Relaxed point defects in AlTaO4 (Pbcn)

Each is one defect in a periodic cell, named by the atoms that it adds and removes. Nearby atoms may have rearranged, and its site needn't be the most stable one. Unless it was free, the lattice is the bulk crystal's, which may come from another functional.

One Al vacancy (Al15O64Ta16, charge +3), loosely relaxed in r2SCAN:
95
Lattice="0 0 -9.5181 8.9454 0 -4.7591 0 -11.2861 0" pbc="T T T"
O 7.656 -10.762 -13.208
Al 6.779 -5.032 -13.047
O 7.807 -6.367 -12.266
O 7.698 -3.536 -12.295
O 8.498 -9.78 -12.138
O 5.588 -10.638 -11.519
O 5.808 -7.865 -11.515
O 5.703 -5.052 -11.523
O 5.539 -2.095 -11.524
Ta 2.248 -9.438 -10.711
Al 6.792 -6.416 -10.712
Ta 4.518 -3.755 -10.688
Ta 8.936 -3.725 -10.702
Al 4.512 -0.746 -10.695
Ta 6.626 -9.434 -10.451
O 3.333 -7.71 -9.968
O 3.476 -10.639 -9.886
O 7.748 -7.842 -9.933
O 3.299 -4.999 -9.899
O 7.781 -5.011 -9.883
O 3.514 -2.129 -9.912
O 7.917 -2.077 -9.913
O 7.899 -10.723 -9.831
O 1.148 -0.679 -9.266
O 1.151 -8.989 -9.236
O 5.708 -6.326 -9.161
O 1.224 -6.231 -9.224
O 1.218 -3.51 -9.155
O 5.725 -3.534 -9.123
O 5.512 -0.63 -9.113
O 5.472 -9.206 -9.01
Ta 0.149 -7.534 -8.458
Ta 4.387 -7.464 -8.382
Al 2.209 -4.861 -8.375
Ta 2.19 -1.837 -8.391
Al 4.39 -10.585 -8.279
Al 6.73 -4.916 -8.335
Ta 6.714 -1.877 -8.29
O 3.233 -3.543 -7.573
O 7.93 -9.189 -7.508
O 3.444 -9.136 -7.534
O 7.758 -6.302 -7.497
O 3.241 -6.246 -7.517
O 7.725 -3.52 -7.519
O 3.368 -0.607 -7.456
O 7.905 -0.633 -7.426
O 0.678 -10.489 -6.883
O 1.208 -7.745 -6.78
O 1.176 -4.957 -6.815
O 5.671 -5.003 -6.786
O 0.874 -1.985 -6.816
O 5.488 -10.648 -6.742
O 5.675 -7.717 -6.74
O 5.475 -2.114 -6.728
Ta 6.583 -9.253 -6.061
Ta 4.383 -3.761 -6.091
Al 2.184 -6.32 -5.976
Ta 2.314 -9.26 -5.876
Al 6.726 -6.328 -5.939
Al 4.444 -0.741 -5.938
Al 0.064 -0.747 -5.787
O 3.232 -7.749 -5.169
O 3.267 -4.999 -5.158
O 3.468 -2.133 -5.15
O 3.412 -10.622 -5.134
O 7.721 -7.788 -5.116
O 7.762 -4.996 -5.115
O 7.95 -2.069 -5.09
O 7.938 -10.585 -5.011
O 1.004 -9.181 -4.375
O 5.484 -9.18 -4.389
O 1.196 -6.269 -4.417
O 5.691 -6.321 -4.394
O 5.656 -3.62 -4.379
O 1.234 -3.505 -4.41
O 5.516 -0.66 -4.38
O 1.103 -0.601 -4.362
Ta 6.543 -2.153 -3.724
Al 4.511 -10.558 -3.555
Al 2.266 -4.889 -3.603
Al 0.016 -10.556 -3.522
Ta 4.543 -7.561 -3.489
Ta 0.054 -7.522 -3.546
Ta 2.29 -1.909 -3.529
O 3.503 -9.164 -2.782
O 3.314 -6.275 -2.791
O 3.281 -3.526 -2.779
O 3.466 -0.629 -2.732
O 1.024 -10.644 -1.996
O 1.268 -7.733 -2.043
O 1.222 -4.994 -2.049
O 1.013 -2.134 -2.013
Al 2.291 -6.356 -1.257
Ta 0.03 -3.76 -1.223
Al 0.055 -0.748 -1.149

One Al vacancy (Al15O64Ta16, atomic moments summing to 0.9 μB), loosely relaxed in r2SCAN:
95
Lattice="0 0 -9.5181 8.9454 0 -4.7591 0 -11.2861 0" pbc="T T T"
Al 6.671 -4.865 -13.057
Ta 6.742 -1.889 -13.073
Ta 8.805 -7.54 -12.987
O 7.716 -3.544 -12.273
O 7.828 -9.013 -12.183
O 7.704 -6.252 -12.221
O 7.808 -0.738 -12.178
O 5.493 -10.659 -11.537
O 5.613 -7.744 -11.467
O 5.64 -5.009 -11.512
O 5.455 -2.149 -11.517
Al 8.943 -0.702 -10.78
Ta 6.702 -9.424 -10.727
Al 6.64 -6.372 -10.672
Ta 8.932 -3.754 -10.691
Ta 4.434 -3.744 -10.674
Al 4.484 -0.774 -10.711
O 3.427 -10.622 -9.896
O 7.89 -10.647 -9.862
O 3.14 -7.854 -9.893
O 7.684 -7.743 -9.856
O 3.252 -5.068 -9.875
O 7.73 -5.014 -9.868
O 3.495 -2.142 -9.889
O 7.943 -2.123 -9.868
O 0.466 -9.493 -9.411
O 1.186 -0.799 -9.254
O 5.469 -9.167 -9.102
O 1.155 -6.358 -9.121
O 5.635 -6.296 -9.118
O 1.225 -3.577 -9.119
O 5.702 -3.537 -9.11
O 5.524 -0.641 -9.149
Ta 4.392 -7.57 -8.412
Ta 8.916 -7.56 -8.359
Al 4.467 -10.568 -8.333
Al 8.922 -10.596 -8.332
Al 2.21 -4.951 -8.316
Al 6.705 -4.903 -8.315
Ta 2.232 -1.901 -8.281
Ta 6.727 -1.903 -8.312
O 3.467 -9.18 -7.528
O 7.94 -9.203 -7.48
O 3.26 -6.339 -7.492
O 7.747 -6.3 -7.485
O 3.255 -3.602 -7.518
O 7.718 -3.538 -7.505
O 3.467 -0.635 -7.502
O 7.905 -0.637 -7.41
O 5.543 -10.617 -6.756
O 1.219 -7.802 -6.773
O 1.176 -5.04 -6.752
O 5.675 -5.012 -6.766
O 1.102 -10.683 -6.677
O 5.685 -7.731 -6.728
O 0.999 -2.14 -6.731
O 5.484 -2.124 -6.747
Ta 2.205 -9.449 -5.963
Ta 6.593 -9.224 -6.009
Al 4.486 -0.747 -5.955
Al 2.237 -6.403 -5.937
Al 6.74 -6.295 -5.931
Ta 4.465 -3.766 -5.942
O 3.467 -2.122 -5.159
O 3.468 -10.66 -5.125
O 3.274 -7.743 -5.117
O 7.685 -7.689 -5.121
O 3.273 -5.029 -5.106
O 7.747 -4.977 -5.082
O 7.973 -2.076 -5.147
O 8.371 -10.247 -5.024
O 5.522 -9.168 -4.352
O 1.191 -6.321 -4.379
O 5.67 -6.253 -4.388
O 1.231 -3.561 -4.372
O 5.674 -3.554 -4.375
O 1.019 -0.683 -4.391
O 5.577 -0.611 -4.444
O 0.997 -9.185 -4.339
Al 4.537 -10.602 -3.618
Ta 4.482 -7.482 -3.591
Al 2.227 -4.928 -3.552
Ta 2.242 -1.912 -3.598
O 3.479 -9.227 -2.854
O 3.235 -3.565 -2.759
O 3.448 -0.658 -2.759
O 3.236 -6.334 -2.71
O 1.083 -10.723 -2.078
O 1.163 -5.039 -2.008
O 1.035 -2.172 -2.023
O 1.204 -7.839 -1.945
Ta 2.325 -9.459 -1.411
Al 2.155 -6.406 -1.162
Ta 0.014 -3.746 -1.161
Al 0.136 -0.798 -1.179

One Al vacancy (Al15O64Ta16, charge +2, atomic moments summing to 0.9 μB), loosely relaxed in r2SCAN:
95
Lattice="0 0 -9.5181 8.9454 0 -4.7591 0 -11.2861 0" pbc="T T T"
O 7.462 -11.205 -13.346
Al 6.781 -5.011 -13.051
O 7.815 -6.349 -12.255
O 7.714 -3.521 -12.306
O 8.428 -9.429 -11.932
O 5.587 -10.644 -11.527
O 5.825 -7.839 -11.531
O 5.711 -5.03 -11.528
O 5.554 -2.087 -11.537
Ta 2.23 -9.439 -10.703
Al 6.794 -6.393 -10.707
Ta 4.509 -3.755 -10.693
Ta 8.943 -3.705 -10.703
Al 4.518 -0.738 -10.705
Ta 6.693 -9.412 -10.551
O 3.332 -7.72 -9.959
O 3.481 -10.635 -9.893
O 7.737 -7.776 -9.859
O 3.296 -5 -9.9
O 7.79 -4.987 -9.884
O 3.522 -2.128 -9.923
O 7.926 -2.052 -9.941
O 7.883 -10.718 -9.806
O 1.141 -0.714 -9.293
O 1.148 -9.025 -9.216
O 1.22 -6.288 -9.171
O 5.706 -6.299 -9.161
O 1.223 -3.526 -9.154
O 5.507 -9.194 -9.059
O 5.729 -3.534 -9.132
O 5.51 -0.639 -9.122
Ta 0.119 -7.62 -8.371
Ta 4.414 -7.483 -8.394
Al 2.206 -4.891 -8.367
Ta 2.193 -1.845 -8.399
Al 4.428 -10.561 -8.305
Al 6.734 -4.917 -8.33
Ta 6.716 -1.884 -8.315
O 3.239 -3.547 -7.575
O 7.943 -9.195 -7.471
O 3.461 -9.135 -7.533
O 7.764 -6.292 -7.477
O 3.285 -6.244 -7.513
O 7.732 -3.529 -7.535
O 7.919 -0.658 -7.465
O 3.367 -0.59 -7.484
O 0.628 -10.298 -6.814
O 5.68 -5.003 -6.779
O 1.199 -4.936 -6.793
O 5.465 -2.109 -6.752
O 0.875 -1.936 -6.828
O 5.49 -10.645 -6.747
O 1.279 -7.681 -6.741
O 5.688 -7.733 -6.733
Ta 4.404 -3.753 -6.089
Ta 6.601 -9.262 -6.036
Al 2.234 -6.305 -5.959
Al 4.416 -0.733 -5.968
Ta 2.282 -9.265 -5.901
Al 6.733 -6.347 -5.927
Al 0.063 -0.68 -5.815
O 3.438 -2.133 -5.181
O 7.959 -2.147 -5.159
O 7.851 -10.774 -5.055
O 3.393 -10.614 -5.142
O 7.716 -7.811 -5.089
O 3.25 -7.744 -5.149
O 3.29 -4.986 -5.136
O 7.766 -5.012 -5.111
O 5.495 -9.208 -4.374
O 1.217 -6.256 -4.398
O 5.691 -6.313 -4.388
O 5.684 -3.576 -4.397
O 1.235 -3.504 -4.408
O 5.417 -0.712 -4.4
O 1.104 -0.586 -4.376
O 1.007 -9.162 -4.343
Ta 6.591 -2.098 -3.72
Al 4.487 -10.56 -3.56
Ta 0.058 -7.509 -3.552
Al 2.275 -4.889 -3.584
Ta 2.281 -1.902 -3.551
Al 0.012 -10.547 -3.517
Ta 4.521 -7.562 -3.509
O 3.505 -9.164 -2.777
O 3.323 -6.282 -2.764
O 3.293 -3.521 -2.786
O 3.451 -0.629 -2.729
O 1.017 -10.658 -1.989
O 1.27 -7.744 -2.022
O 1.234 -5.007 -2.04
O 1.028 -2.156 -2.036
Al 2.267 -6.373 -1.222
Ta 0.019 -3.78 -1.22
Al 0.055 -0.791 -1.186

One interstitial Al atom (Al17O64Ta16, charge +3), loosely relaxed in r2SCAN:
97
Lattice="0 0 -9.5181 8.9454 0 -4.7591 0 -11.2861 0" pbc="T T T"
O 7.944 -9.188 -12.366
O 7.753 -6.305 -12.272
O 7.725 -3.53 -12.296
O 7.896 -0.624 -12.26
O 5.501 -10.644 -11.517
O 5.68 -7.743 -11.499
O 5.671 -5 -11.536
O 5.496 -2.102 -11.492
Ta 6.7 -9.29 -10.934
Ta 4.445 -3.745 -10.763
Al 6.72 -6.348 -10.713
Al 4.49 -0.735 -10.688
Al 8.917 -0.747 -10.715
O 3.41 -10.66 -9.9
O 3.275 -7.764 -9.903
O 7.716 -7.779 -9.923
O 3.289 -4.995 -9.887
O 7.753 -5.009 -9.881
O 3.507 -2.107 -9.875
O 7.929 -2.11 -9.909
O 7.841 -10.576 -9.816
O 1.225 -6.267 -9.162
O 5.677 -6.315 -9.163
O 1.046 -0.661 -9.16
O 5.547 -9.293 -9.081
O 1.021 -9.163 -9.128
O 5.694 -3.572 -9.132
O 1.242 -3.531 -9.125
O 5.58 -0.578 -9.066
Al 0.038 -10.582 -8.353
Ta 8.94 -7.524 -8.352
Al 4.235 -10.55 -8.313
Al 6.709 -10.534 -8.33
Ta 0.083 -7.495 -8.305
Ta 4.48 -7.524 -8.309
Al 6.71 -4.983 -8.33
Al 2.279 -4.897 -8.324
Ta 6.71 -2.128 -8.33
Ta 2.232 -1.911 -8.317
O 7.873 -9.293 -7.58
O 7.841 -0.577 -7.595
O 3.416 -9.146 -7.532
O 3.296 -6.291 -7.499
O 7.742 -6.316 -7.497
O 7.726 -3.572 -7.529
O 3.259 -3.527 -7.515
O 3.412 -0.634 -7.461
O 1.009 -10.629 -6.759
O 5.577 -10.576 -6.845
O 1.206 -5.013 -6.79
O 5.666 -5.008 -6.78
O 1.002 -2.115 -6.757
O 5.491 -2.11 -6.751
O 5.703 -7.78 -6.737
O 1.22 -7.749 -6.743
Ta 2.236 -9.412 -5.95
Al 2.237 -6.361 -5.951
Ta 0.008 -3.759 -5.974
Al 8.93 -0.735 -5.97
Al 6.699 -6.349 -5.947
Ta 4.466 -3.759 -5.927
Al 4.501 -0.748 -5.944
Ta 6.72 -9.291 -5.728
O 3.253 -7.749 -5.158
O 7.739 -7.744 -5.161
O 7.924 -2.102 -5.169
O 3.465 -10.629 -5.142
O 7.918 -10.644 -5.143
O 3.268 -5.013 -5.112
O 7.748 -5.001 -5.124
O 3.472 -2.115 -5.144
O 1.058 -9.147 -4.368
O 1.179 -6.291 -4.402
O 5.666 -6.305 -4.388
O 1.215 -3.527 -4.386
O 5.694 -3.53 -4.365
O 1.063 -0.634 -4.44
O 5.524 -0.624 -4.401
O 5.475 -9.188 -4.295
Al 0.238 -10.551 -3.585
Ta 4.391 -7.494 -3.597
Al 2.195 -4.897 -3.577
Al 6.71 -4.911 -3.571
Ta 2.242 -1.911 -3.583
Ta 6.71 -1.896 -3.571
Al 4.436 -10.582 -3.549
O 3.453 -9.164 -2.773
O 3.232 -3.531 -2.776
O 3.25 -6.266 -2.739
O 3.428 -0.661 -2.741
O 1.065 -10.661 -1.999
O 1.199 -7.764 -1.998
O 1.185 -4.995 -2.015
O 0.967 -2.106 -2.025
Ta 2.237 -9.357 -1.192
Al 2.237 -6.362 -1.192
Ta 0.028 -3.746 -1.138

One interstitial Al atom (Al17O64Ta16, charge +1), loosely relaxed in r2SCAN:
97
Lattice="0 0 -9.5181 8.9454 0 -4.7591 0 -11.2861 0" pbc="T T T"
Al 6.74 -4.917 -13.076
Ta 6.73 -1.895 -13.067
O 7.972 -9.117 -12.421
O 7.765 -3.538 -12.286
O 7.912 -0.609 -12.263
O 7.744 -6.343 -12.216
Ta 6.188 -9.055 -11.764
O 5.423 -10.767 -11.587
O 5.746 -4.911 -11.505
O 5.511 -2.117 -11.492
O 5.44 -7.343 -11.304
Ta 2.288 -9.386 -10.657
Al 2.291 -6.325 -10.699
Ta 4.523 -3.732 -10.671
Al 4.482 -0.762 -10.684
Al 8.932 -0.7 -10.692
Al 6.743 -6.297 -10.607
O 3.432 -10.664 -9.866
O 7.684 -7.808 -9.868
O 3.244 -7.743 -9.878
O 3.321 -4.995 -9.857
O 3.49 -2.11 -9.88
O 7.965 -2.127 -9.899
O 7.801 -4.99 -9.838
O 8 -10.729 -9.749
Al 7.143 -9.365 -9.207
O 5.441 -9.181 -9.2
O 1.24 -6.242 -9.17
O 1.05 -9.153 -9.123
O 1.257 -3.518 -9.115
O 5.741 -3.514 -9.096
O 1.074 -0.639 -9.135
O 5.536 -0.621 -9.134
O 5.71 -6.233 -9.044
Al 0.049 -10.558 -8.333
Al 4.453 -10.561 -8.322
Ta 0.074 -7.479 -8.345
Ta 4.478 -7.492 -8.316
Al 2.274 -4.871 -8.322
Al 6.758 -4.87 -8.276
Ta 2.258 -1.904 -8.306
Ta 6.753 -1.865 -8.326
O 7.924 -9.236 -7.625
O 3.478 -9.162 -7.538
O 3.298 -6.26 -7.502
O 7.804 -6.298 -7.488
O 3.276 -3.519 -7.51
O 7.758 -3.516 -7.495
O 7.981 -0.676 -7.461
O 3.45 -0.633 -7.492
O 1.033 -10.6 -6.77
O 5.544 -10.618 -6.795
O 5.727 -7.799 -6.753
O 1.234 -7.734 -6.77
O 1.219 -4.997 -6.782
O 5.521 -2.113 -6.757
O 5.72 -5.006 -6.734
O 1.019 -2.091 -6.739
Ta 2.261 -9.368 -5.964
Al 2.271 -6.349 -5.966
Ta 0.026 -3.726 -5.961
Al 4.504 -0.758 -5.975
Ta 6.736 -9.406 -5.896
Al 6.749 -6.386 -5.949
Ta 4.517 -3.742 -5.931
O 3.447 -10.647 -5.152
O 3.237 -7.75 -5.198
O 7.754 -7.786 -5.188
O 3.495 -2.128 -5.151
O 7.964 -10.643 -5.142
O 3.316 -5.007 -5.123
O 7.796 -5.031 -5.095
O 7.968 -2.116 -5.114
O 1.223 -6.255 -4.429
O 5.737 -6.319 -4.389
O 1.257 -3.561 -4.369
O 5.734 -3.542 -4.361
O 1.134 -0.688 -4.416
O 5.508 -0.699 -4.416
O 5.601 -9.37 -4.285
O 1.068 -9.153 -4.337
Al 4.356 -10.705 -3.595
Ta 4.449 -7.476 -3.591
Al 2.286 -4.9 -3.56
Ta 2.26 -1.982 -3.564
Al 0.208 -10.663 -3.55
Ta 0.142 -7.465 -3.529
O 3.293 -3.545 -2.753
O 3.527 -9.182 -2.744
O 3.237 -6.242 -2.735
O 3.398 -0.701 -2.717
O 1.098 -10.639 -1.982
O 1.242 -7.742 -1.978
O 1.212 -4.991 -2.015
O 1.048 -2.128 -1.969
Ta 0.021 -3.747 -1.169
Al 0.048 -0.762 -1.161

One interstitial Al atom (Al17O64Ta16, charge +2, atomic moments summing to 0.8 μB), loosely relaxed in r2SCAN:
97
Lattice="0 0 -9.5181 8.9454 0 -4.7591 0 -11.2861 0" pbc="T T T"
Al 6.732 -4.919 -13.08
Ta 6.727 -1.894 -13.074
O 8.028 -9.15 -12.408
O 7.749 -3.538 -12.288
O 7.91 -0.603 -12.266
O 7.753 -6.349 -12.228
Ta 6.312 -9.139 -11.653
O 5.439 -10.778 -11.558
O 5.729 -4.947 -11.514
O 5.503 -2.12 -11.498
O 5.493 -7.433 -11.408
Ta 2.292 -9.39 -10.656
Al 2.285 -6.318 -10.699
Ta 4.527 -3.735 -10.68
Al 4.471 -0.778 -10.671
Al 8.915 -0.705 -10.689
Al 6.739 -6.322 -10.635
O 3.429 -10.667 -9.866
O 7.651 -7.862 -9.885
O 3.259 -7.731 -9.895
O 3.317 -4.994 -9.869
O 7.795 -5.013 -9.853
O 3.487 -2.121 -9.876
O 7.954 -2.122 -9.903
O 7.971 -10.69 -9.761
O 5.43 -9.196 -9.207
O 1.242 -6.235 -9.173
Al 7.12 -9.369 -9.087
O 1.067 -9.151 -9.13
O 5.701 -6.264 -9.083
O 1.252 -3.515 -9.122
O 5.738 -3.523 -9.106
O 1.079 -0.643 -9.148
O 5.529 -0.628 -9.119
Ta 0.086 -7.471 -8.352
Al 0.079 -10.578 -8.348
Al 4.444 -10.568 -8.316
Ta 4.46 -7.491 -8.321
Al 2.273 -4.861 -8.33
Al 6.75 -4.884 -8.294
Ta 2.257 -1.905 -8.297
Ta 6.753 -1.876 -8.32
O 7.951 -9.225 -7.563
O 3.472 -9.156 -7.534
O 3.296 -6.254 -7.505
O 7.793 -6.315 -7.502
O 3.274 -3.516 -7.511
O 7.751 -3.527 -7.5
O 7.979 -0.665 -7.476
O 3.448 -0.626 -7.48
O 1.043 -10.62 -6.77
O 5.549 -10.59 -6.78
O 1.242 -7.734 -6.763
O 1.212 -4.991 -6.791
O 5.709 -5.015 -6.75
O 5.731 -7.813 -6.749
O 1.009 -2.093 -6.745
O 5.521 -2.105 -6.749
Ta 2.238 -9.382 -5.983
Al 6.742 -6.384 -5.954
Al 2.259 -6.33 -5.978
Ta 0.014 -3.725 -5.963
Al 4.504 -0.749 -5.961
Ta 6.742 -9.402 -5.857
Ta 4.52 -3.737 -5.938
O 7.754 -7.78 -5.168
O 3.256 -7.729 -5.182
O 3.464 -10.607 -5.143
O 7.966 -10.643 -5.138
O 3.311 -5.002 -5.123
O 7.786 -5.036 -5.102
O 3.498 -2.117 -5.147
O 7.961 -2.115 -5.121
O 5.706 -6.323 -4.397
O 1.229 -6.247 -4.433
O 1.248 -3.543 -4.378
O 5.729 -3.541 -4.366
O 1.128 -0.678 -4.43
O 5.514 -0.658 -4.406
O 1.066 -9.147 -4.341
O 5.632 -9.281 -4.173
Al 0.218 -10.664 -3.553
Al 4.359 -10.678 -3.576
Ta 4.396 -7.461 -3.608
Al 2.266 -4.87 -3.571
Ta 2.264 -1.966 -3.566
Ta 0.159 -7.459 -3.531
O 3.528 -9.161 -2.754
O 3.248 -6.238 -2.755
O 3.286 -3.538 -2.76
O 3.399 -0.683 -2.713
O 1.107 -10.638 -1.985
O 1.252 -7.729 -1.988
O 1.211 -4.995 -2.023
O 1.041 -2.13 -1.98
Ta 0.018 -3.747 -1.171
Al 0.047 -0.769 -1.172
